Relaxed structures: P6/mmm YSi2(10-10) on F-43m Li2AgSb(110)

6 cells of YSi2(10-10) on 3 of Li2AgSb(110), with [1-210] along [1-1-2]; the film is strained by −0.9% and −4.4% in the plane and +2.5% along its normal. The learned potential PET-MAD placed the film on the substrate, for up to three pairs of terminations. DFT then relaxed up to 6 Å on each side of the interface, with the rest of the substrate held and the rest of the film rigid, and the same atoms of each slab alone.

The interface (30 Ag, 60 Li, 30 Sb, 48 Si and 24 Y atoms), relaxed in r2SCAN+rVV10:
192
Lattice="4.6549 6.583 0 -9.3098 6.583 0 0 0 50.4" pbc="T T F"
Sb -4.654 4.939 7.137
Sb 0.001 4.939 7.137
Sb -4.654 11.522 7.137
Li -2.326 3.525 7.235
Li 2.329 3.525 7.235
Li -2.326 10.108 7.235
Li 0.003 1.508 7.469
Li -4.652 8.091 7.469
Li 0.003 8.091 7.469
Ag -6.98 6.361 7.568
Ag -2.325 6.361 7.568
Ag 2.329 6.361 7.568
Sb -2.329 1.697 9.556
Ag -4.655 3.368 9.565
Ag 0 3.368 9.565
Li -4.651 6.456 9.587
Li 0.004 6.456 9.587
Sb -6.984 8.28 9.556
Sb -2.329 8.28 9.556
Ag -4.655 9.951 9.565
Li -4.651 13.039 9.587
Li -2.327 4.828 9.725
Li 2.328 4.828 9.725
Li -2.327 11.411 9.725
Li 0 1.646 11.925
Li -2.327 3.292 11.925
Li 2.327 3.291 11.925
Sb -4.655 4.937 11.925
Sb 0 4.937 11.925
Ag -6.982 6.583 11.925
Ag -2.327 6.583 11.925
Ag 2.327 6.583 11.925
Li -4.655 8.229 11.925
Li 0 8.229 11.925
Li -2.327 9.874 11.925
Sb -4.655 11.52 11.925
Li 0 0 14.253
Sb -2.327 1.646 14.253
Ag -4.655 3.291 14.253
Ag 0 3.292 14.253
Li -6.982 4.937 14.253
Li -2.327 4.937 14.253
Li 2.327 4.937 14.253
Li -4.655 6.583 14.253
Li 0 6.583 14.253
Sb -6.982 8.229 14.253
Sb -2.327 8.229 14.253
Ag -4.655 9.874 14.253
Li 0 1.646 16.58
Li -2.327 3.292 16.58
Li 2.327 3.292 16.58
Sb -4.655 4.937 16.58
Sb 0 4.937 16.58
Ag -6.982 6.583 16.58
Ag -2.327 6.583 16.58
Ag 2.327 6.583 16.58
Li -4.655 8.229 16.58
Li 0 8.229 16.58
Li -2.327 9.874 16.58
Sb -4.655 11.52 16.58
Li 0 0 18.907
Sb -2.327 1.646 18.907
Ag -4.655 3.291 18.907
Ag 0 3.292 18.907
Li -6.982 4.937 18.907
Li -2.327 4.937 18.907
Li 2.327 4.937 18.907
Li -4.655 6.583 18.907
Li 0 6.583 18.907
Sb -6.982 8.229 18.907
Sb -2.327 8.229 18.907
Ag -4.655 9.874 18.907
Li 0 1.646 21.235
Li -2.327 3.292 21.235
Li 2.327 3.292 21.235
Sb -4.655 4.937 21.235
Sb 0 4.937 21.235
Ag -6.982 6.583 21.235
Ag -2.327 6.583 21.235
Ag 2.327 6.583 21.235
Li -4.655 8.229 21.235
Li 0 8.229 21.235
Li -2.327 9.874 21.235
Sb -4.655 11.52 21.235
Li 0 0 23.562
Sb -2.327 1.646 23.562
Ag -4.655 3.291 23.562
Ag 0 3.292 23.562
Li -6.982 4.937 23.562
Li -2.327 4.937 23.562
Li 2.327 4.937 23.562
Li -4.655 6.583 23.562
Li 0 6.583 23.562
Sb -6.982 8.229 23.562
Sb -2.327 8.229 23.562
Ag -4.655 9.874 23.562
Ag -7 6.355 25.714
Li -0.021 1.422 25.794
Li -2.258 3.401 25.753
Li 2.22 3.356 25.84
Li -2.401 9.945 25.765
Sb -0.016 5.029 25.895
Ag -2.399 6.571 25.86
Ag 2.289 6.583 25.868
Sb -4.64 4.881 26.018
Li -4.77 8.232 25.98
Sb -4.748 11.467 25.959
Li -0.063 8.397 26.082
Ag 0.059 3.049 27.889
Sb -7.072 8.043 27.906
Sb -2.396 1.891 28.028
Sb -2.38 8.381 28.052
Li -2.185 11.296 28.153
Li -1.704 4.939 28.251
Li 2.023 4.783 28.376
Li 4.471 6.418 28.387
Li -4.536 6.765 28.483
Li 0.066 7.032 28.567
Ag -4.814 9.83 28.592
Ag -4.137 4.088 28.805
Si 2.399 6.825 30.136
Si -0.765 9.006 30.2
Si 0.207 3.728 30.337
Si -2.896 5.841 30.319
Si -6.057 8.014 30.324
Si -3.708 11.393 30.293
Y -2.602 3.028 31.385
Y -3.417 8.533 31.417
Y 0.539 0.922 31.489
Y -5.676 5.272 31.493
Y 2.87 4.172 31.554
Y -0.259 6.385 31.631
Si 2.472 6.935 32.497
Si 0.101 3.649 32.615
Si -2.985 5.755 32.615
Si -0.706 9.132 32.559
Si -3.741 11.292 32.584
Si -6.093 8.019 32.65
Si -1.068 1.968 33.802
Si -4.157 4.132 33.827
Si -7.258 6.366 33.839
Si -1.852 7.48 33.841
Si -4.897 9.661 33.834
Si 1.314 5.308 33.855
Y 1.681 2.528 35.045
Y 4.007 5.832 35.035
Y 0.911 8.026 35.036
Y -2.194 10.209 35.039
Y -1.424 4.72 35.052
Y -4.536 6.916 35.059
Si -1.036 1.989 36.204
Si -4.139 4.184 36.204
Si 1.291 5.281 36.204
Si -7.243 6.378 36.204
Si -1.812 7.475 36.204
Si -4.915 9.669 36.204
Si 0.127 3.635 37.428
Si -2.976 5.829 37.428
Si 2.454 6.926 37.428
Si -6.08 8.023 37.428
Si -0.649 9.12 37.428
Si -3.752 11.315 37.428
Y 0.515 0.891 38.553
Y -2.588 3.086 38.553
Y 2.842 4.183 38.553
Y -5.691 5.28 38.553
Y -0.261 6.377 38.553
Y -3.364 8.572 38.553
Si 0.127 3.632 39.765
Si -2.976 5.826 39.765
Si 2.455 6.923 39.765
Si -6.079 8.021 39.765
Si -0.648 9.118 39.765
Si -3.752 11.312 39.765
Si -1.04 1.989 40.994
Si -4.144 4.184 40.994
Si 1.287 5.281 40.994
Si -7.247 6.378 40.994
Si -1.816 7.475 40.994
Si -4.92 9.669 40.994
Y 1.678 2.536 42.191
Y -1.425 4.73 42.191
Y 4.005 5.827 42.191
Y -4.529 6.924 42.191
Y 0.902 8.022 42.191
Y -2.201 10.216 42.191
Si -1.039 1.984 43.288
Si -4.143 4.178 43.288
Si 1.288 5.276 43.288
Si -7.246 6.373 43.288
Si -1.815 7.47 43.288
Si -4.919 9.664 43.288

The strained slab of P6/mmm YSi2(10-10) alone (48 Si and 24 Y atoms), relaxed in r2SCAN+rVV10:
72
Lattice="4.6549 6.583 0 -9.3098 6.583 0 0 0 26.88" pbc="T T F"
Si 0.119 3.612 6.989
Si -2.983 5.806 6.989
Si 2.447 6.903 6.989
Si -6.087 8 6.989
Si -0.656 9.097 6.989
Si -3.759 11.292 6.989
Y 0.507 0.869 8.124
Y -2.596 3.064 8.125
Y 2.835 4.161 8.124
Y -5.699 5.258 8.124
Y -0.268 6.355 8.124
Y -3.372 8.55 8.124
Si 0.119 3.614 9.268
Si -2.985 5.808 9.268
Si 2.446 6.905 9.268
Si -6.088 8.002 9.267
Si -0.658 9.1 9.268
Si -3.761 11.294 9.267
Si -1.042 1.966 10.502
Si -4.146 4.16 10.503
Si 1.285 5.257 10.502
Si -7.249 6.354 10.502
Si -1.818 7.452 10.502
Si -4.921 9.646 10.502
Y 1.673 2.515 11.713
Y -1.431 4.709 11.713
Y 4 5.806 11.713
Y -4.534 6.904 11.713
Y 0.897 8 11.713
Y -2.206 10.195 11.713
Si -1.043 1.966 12.828
Si -4.146 4.16 12.828
Si 1.284 5.257 12.828
Si -7.249 6.355 12.828
Si -1.819 7.452 12.828
Si -4.922 9.646 12.828
Si 0.12 3.611 14.052
Si -2.983 5.805 14.052
Si 2.447 6.903 14.052
Si -6.086 8 14.052
Si -0.656 9.097 14.052
Si -3.759 11.291 14.052
Y 0.508 0.868 15.177
Y -2.595 3.062 15.177
Y 2.836 4.16 15.177
Y -5.698 5.257 15.177
Y -0.268 6.354 15.177
Y -3.371 8.548 15.177
Si 0.121 3.609 16.389
Si -2.983 5.803 16.389
Si 2.448 6.9 16.389
Si -6.086 7.997 16.389
Si -0.655 9.094 16.389
Si -3.759 11.289 16.389
Si -1.047 1.966 17.618
Si -4.151 4.16 17.618
Si 1.28 5.257 17.618
Si -7.254 6.354 17.618
Si -1.823 7.452 17.618
Si -4.926 9.646 17.618
Y 1.671 2.512 18.814
Y -1.432 4.707 18.814
Y 3.998 5.804 18.814
Y -4.535 6.901 18.814
Y 0.895 7.998 18.814
Y -2.208 10.193 18.814
Si -1.046 1.961 19.912
Si -4.15 4.155 19.912
Si 1.281 5.252 19.912
Si -7.253 6.349 19.912
Si -1.822 7.446 19.912
Si -4.925 9.641 19.912
